Relaxed structures from a DFT study of the aqueous equilibrium [CrO3(OH)]⁻ ⇌ [CrO4]²⁻ + H⁺

They can include metastable forms and fragments. Learned potentials proposed many of the starting structures.

A dissolved species (1 Cr and 4 O atoms, charge -2, singlet), relaxed in B3LYP-D4 in a continuum of water:
5
pbc="F F F"
Cr 0 0 0
O 1.485 0.586 -0.391
O -0.376 0.441 1.537
O -1.12 0.612 -1.034
O 0.011 -1.639 -0.113

A dissolved species with 12 outer waters (1 Cr, 24 H and 16 O atoms, charge -2, singlet), relaxed in B3LYP-D4 in a continuum of water:
41
pbc="F F F"
Cr -0.79 -0.175 0.295
O 0.609 0.71 0.222
O -1.789 0.485 1.394
O -1.511 -0.174 -1.196
O -0.438 -1.703 0.723
O -0.4 0.654 3.85
H -0.973 0.596 3.054
H 0.515 0.626 3.477
O 0.214 -0.886 -3.303
H -0.414 -0.705 -2.568
H 0.138 -0.086 -3.872
O -1.47 2.313 -2.429
H -1.568 1.43 -2.003
H -0.805 2.764 -1.859
O 0.457 3.278 -0.651
H 1.304 3.48 -1.076
H 0.565 2.361 -0.292
O 2.108 -2.569 0.061
H 2.323 -1.862 -0.592
H 1.176 -2.362 0.304
O 2.055 0.666 2.571
H 2.519 -0.204 2.555
H 1.602 0.714 1.697
O -0.809 3.074 5.073
H -0.863 2.877 6.019
H -0.66 2.194 4.642
O -0.143 1.524 -4.679
H -0.614 1.894 -3.887
H 0.686 2.023 -4.732
O -2.943 -2.404 -1.781
H -2.411 -1.588 -1.604
H -2.304 -3.047 -2.125
O 2.373 -0.364 -1.627
H 1.702 -0.581 -2.317
H 1.836 0.114 -0.954
O 3.293 -1.82 2.403
H 4.248 -1.746 2.256
H 2.922 -2.123 1.532
O -3.706 -3.057 0.805
H -4.583 -3.462 0.742
H -3.454 -2.859 -0.128

A dissolved species with 12 outer waters (1 Cr, 24 H and 16 O atoms, charge -2, singlet), relaxed in B3LYP-D4 in a continuum of water:
41
pbc="F F F"
Cr -0.667 0.655 -1.212
O 0.291 0.594 -2.541
O 0.269 0.925 0.109
O -1.76 1.868 -1.348
O -1.465 -0.771 -1.049
O -0.925 4.528 -1.442
H -1.21 3.588 -1.418
H -0.68 4.732 -0.511
O -0.691 -2.432 2.313
H -0.643 -2.854 1.413
H -0.701 -3.161 2.95
O 0.777 -1.962 -3.596
H 1.185 -2.454 -2.852
H 0.592 -1.071 -3.23
O 1.88 -3.357 -1.397
H 2.447 -2.754 -0.849
H 2.387 -4.175 -1.51
O -0.637 -3.258 -0.253
H -0.929 -2.384 -0.607
H 0.267 -3.378 -0.624
O 1.442 -0.696 1.934
H 0.745 -1.354 2.159
H 0.994 -0.082 1.303
O -3.241 1.846 1.084
H -2.834 1.92 0.192
H -3.18 0.883 1.28
O -0.213 5.022 1.232
H -0.415 4.125 1.608
H -0.839 5.621 1.666
O -0.74 2.506 2.122
H -1.688 2.355 1.902
H -0.282 1.949 1.449
O 3.041 0.46 -1.929
H 2.084 0.512 -2.139
H 3.106 -0.213 -1.22
O -2.911 -0.928 1.306
H -2.249 -1.382 1.866
H -2.47 -0.903 0.425
O 3.204 -1.525 0.086
H 2.597 -1.271 0.837
H 4.062 -1.724 0.489

A dissolved species with 12 outer waters (1 Cr, 24 H and 16 O atoms, charge -2, singlet), relaxed in B3LYP-D4 in a continuum of water:
41
pbc="F F F"
Cr 0.791 0.367 -0.159
O 1.82 1.643 -0.412
O 0.569 0.158 1.451
O -0.649 0.67 -0.88
O 1.443 -0.98 -0.79
O -0.169 -2.939 -1.954
H 0.394 -2.249 -1.54
H -0.996 -2.933 -1.426
O 4.306 1.133 -1.453
H 4.591 1.998 -1.781
H 3.409 1.3 -1.077
O -2.495 -2.9 -0.376
H -2.761 -1.952 -0.223
H -3.294 -3.36 -0.672
O 2.693 3.151 1.695
H 2.375 2.596 0.944
H 3.532 3.519 1.38
O 1.218 -2.357 2.478
H 0.368 -2.81 2.29
H 1.096 -1.47 2.071
O -1.07 1.776 -5.288
H -1.04 2.113 -4.357
H -1.915 2.096 -5.637
O 0.175 -1.318 4.912
H -0.6 -0.943 4.453
H 0.666 -1.737 4.171
O 1.552 3.754 -2.092
H 1.524 4.548 -1.538
H 1.68 3.007 -1.455
O -1.757 -0.613 2.746
H -0.938 -0.274 2.317
H -1.697 -1.585 2.61
O -2.965 -0.304 0.202
H -2.171 0.088 -0.235
H -2.699 -0.347 1.148
O -0.959 2.705 -2.711
H -0.111 3.184 -2.564
H -0.905 1.953 -2.077
O -1.394 -3.32 2.08
H -1.826 -3.306 1.19
H -1.787 -4.064 2.56

A dissolved species with 12 outer waters (1 Cr, 24 H and 16 O atoms, charge -2, singlet), relaxed in B3LYP-D4 in a continuum of water:
41
pbc="F F F"
Cr -0.007 1.158 0.277
O 0.538 2.554 -0.424
O -0.72 1.494 1.698
O -1.093 0.438 -0.723
O 1.266 0.151 0.519
O -0.351 -1.638 -2.395
H -0.647 -0.855 -1.874
H -0.541 -2.387 -1.792
O 0.022 -2.286 3.764
H -0.291 -3.164 4.029
H 0.439 -2.418 2.871
O 1.105 -2.492 1.282
H 1.161 -1.548 1.002
H 0.392 -2.875 0.722
O -2.694 -1.426 0.512
H -2.189 -0.733 0.02
H -2.524 -1.2 1.463
O 2.11 1.891 -2.648
H 2.182 0.918 -2.501
H 1.509 2.186 -1.926
O 2.256 -0.797 -1.91
H 2.047 -0.501 -0.996
H 1.4 -1.192 -2.199
O 4.434 2.915 -1.632
H 3.633 2.506 -2.053
H 5.007 2.165 -1.409
O -1.009 -3.39 -0.29
H -1.715 -2.778 0.049
H -1.384 -4.282 -0.264
O 2.873 3.68 0.606
H 2.019 3.298 0.305
H 3.493 3.449 -0.12
O -2.027 -0.577 3.026
H -1.547 0.191 2.642
H -1.315 -1.187 3.335
O -1.226 4.61 -0.809
H -0.58 3.876 -0.674
H -0.681 5.371 -1.057
O -5.372 -1.405 -0.111
H -4.409 -1.42 0.11
H -5.566 -2.301 -0.424

A dissolved species with 12 outer waters (1 Cr, 24 H and 16 O atoms, charge -2, singlet), relaxed in B3LYP-D4 in a continuum of water:
41
pbc="F F F"
Cr 1.189 0.453 0.698
O 2.334 1.363 -0.064
O 1.086 0.863 2.278
O -0.277 0.709 -0.029
O 1.597 -1.112 0.574
O 0.651 -1.626 -3.169
H 0.447 -1.702 -4.113
H 1.094 -0.745 -3.073
O -0.484 2.344 -2.18
H -0.519 1.753 -1.387
H -1.378 2.346 -2.551
O 1.8 0.866 -2.865
H 0.986 1.415 -2.848
H 2.136 0.959 -1.95
O -0.447 -2.972 0.74
H -0.942 -2.551 0.002
H 0.369 -2.423 0.763
O -1.554 0.503 3.288
H -2.114 0.714 2.505
H -0.64 0.687 2.981
O 1.404 -1.359 4.017
H 0.534 -1.781 3.84
H 1.387 -0.567 3.439
O 4.741 0.146 -0.619
H 3.889 0.594 -0.41
H 5.247 0.809 -1.111
O -3.981 -1.093 -0.461
H -3.132 -1.27 -0.929
H -4.596 -0.81 -1.154
O -2.835 1.105 0.892
H -3.321 0.359 0.474
H -1.928 1.032 0.516
O 1.516 3.913 -0.865
H 1.874 3.067 -0.517
H 0.748 3.616 -1.391
O -1.21 -2.258 3.322
H -1.433 -1.298 3.288
H -1.027 -2.51 2.387
O -1.413 -1.382 -1.352
H -1.021 -0.608 -0.879
H -0.776 -1.549 -2.087

A dissolved species with 12 outer waters (1 Cr, 24 H and 16 O atoms, charge -2, singlet), relaxed in B3LYP-D4 in a continuum of water:
41
pbc="F F F"
Cr -0.501 0.038 -0.93
O 1.113 0.331 -0.897
O -1.306 1.359 -0.376
O -0.983 -0.291 -2.462
O -0.856 -1.239 0.035
O -3.815 -0.331 -2.394
H -3.944 -0.05 -1.459
H -2.839 -0.404 -2.479
O -3.897 0.69 0.222
H -2.961 0.975 0.087
H -3.845 0.008 0.909
O 2.729 -2.682 1.549
H 3.352 -3.21 2.069
H 2.357 -1.995 2.172
O -1.312 1.919 -4.166
H -2.287 2.02 -4.108
H -1.125 1.156 -3.578
O -1.085 -0.585 2.714
H -1.001 0.393 2.644
H -1.059 -0.878 1.773
O -0.575 2.146 2.166
H -0.867 1.956 1.243
H 0.397 2.084 2.109
O -4.128 1.959 -3.867
H -4.403 2.661 -3.259
H -4.09 1.139 -3.31
O 4.772 0.922 0.677
H 5.305 0.533 1.387
H 4.386 0.147 0.191
O 3.461 -1.113 -0.62
H 2.609 -0.648 -0.783
H 3.26 -1.723 0.126
O 1.686 -0.725 3.067
H 0.702 -0.783 3.032
H 1.883 0.075 2.521
O 0.532 -3.636 0.087
H 1.321 -3.388 0.615
H 0.019 -2.8 0.03
O 2.135 1.463 1.414
H 1.751 1.092 0.585
H 3.107 1.413 1.264
